Relaxed crystal structures

BaCoO3 (P63/mmc), relaxed in r2SCAN+U:
{"group": "P6_3/mmc", "cell": {"a": 5.668, "c": 4.76}, "sites": [["Ba", "2d", "1/3", "2/3", 0.75], ["Co", "2a", 0, 0, 0], ["O", "6h", 0.1477, 0.2954, 0.25]]}

Sr2CoO4 (I4/mmm), relaxed in r2SCAN+U:
{"group": "I4/mmm", "cell": {"a": 3.884, "c": 12.195}, "sites": [["Sr", "4e", 0, 0, 0.3605], ["Co", "2a", 0, 0, 0], ["O", "4c", 0, 0.5, 0], ["O", "4e", 0, 0, 0.1549]]}

Ba3CoO5 (I4/mcm), relaxed in r2SCAN+U:
{"group": "I4/mcm", "cell": {"a": 7.282, "c": 11.655}, "sites": [["Ba", "4a", 0, 0, 0.25], ["Ba", "8h", 0.6762, 0.1762, 0], ["Co", "4b", 0, 0.5, 0.25], ["O", "4c", 0, 0, 0], ["O", "16l", 0.1382, 0.6382, 0.1566]]}

Ra3CoO5 (I4/mcm), relaxed in r2SCAN+U:
{"group": "I4/mcm", "cell": {"a": 7.52, "c": 11.848}, "sites": [["Ra", "4a", 0, 0, 0.25], ["Ra", "8h", 0.6777, 0.1777, 0], ["Co", "4b", 0, 0.5, 0.25], ["O", "4c", 0, 0, 0], ["O", "16l", 0.1348, 0.6348, 0.1585]]}

K3CoO4 (I-42m), relaxed in r2SCAN+U:
{"group": "I-42m", "cell": {"a": 6.309, "c": 7.238}, "sites": [["Co", "2a", 0, 0, 0], ["K", "2b", 0, 0, 0.5], ["K", "4d", 0, 0.5, 0.25], ["O", "8i", 0.1754, 0.1754, 0.1031]]}

K3CoO4 (I-42m), relaxed in r2SCAN:
{"group": "I-42m", "cell": {"a": 6.287, "c": 7.272}, "sites": [["Co", "2a", 0, 0, 0], ["K", "2b", 0, 0, 0.5], ["K", "4d", 0, 0.5, 0.25], ["O", "8i", 0.1765, 0.1765, 0.1005]]}

Ra3CoO4 (C2/c), relaxed in r2SCAN+U:
{"group": "C2/c", "cell": {"a": 12.353, "b": 8.068, "c": 7.441, "beta": 118.66}, "sites": [["Ra", "4e", 0, 0.6671, 0.25], ["Ra", "8f", 0.2051, 0.038, 0.6637], ["Co", "4e", 0, 0.2573, 0.25], ["O", "4c", 0.25, 0.25, 0], ["O", "4e", 0, 0.0201, 0.25], ["O", "8f", 0.1153, 0.3588, 0.4837]]}

Ra3CoO5 (P63mc), relaxed in r2SCAN+U:
{"group": "P6_3mc", "cell": {"a": 7.859, "c": 6.472}, "sites": [["Ra", "6c", 0.1708, 0.8292, 0.25], ["Co", "2b", "1/3", "2/3", 0.6993], ["O", "2a", 0, 0, 0.0092], ["O", "2b", "1/3", "2/3", -0.0272], ["O", "6c", 0.4549, 0.5451, 0.5855]]}

Ra3CoO5 (R3c), relaxed in r2SCAN+U:
{"group": "R3c", "cell": {"a": 7.92, "c": 19.317}, "sites": [["Ra", "18b", 0.5747, 0.0043, 0.25], ["Co", "6a", 0, 0, 0.2518], ["O", "6a", 0, 0, 0.0094], ["O", "6a", 0, 0, 0.344], ["O", "18b", 0.2185, 0.0042, 0.2232]]}
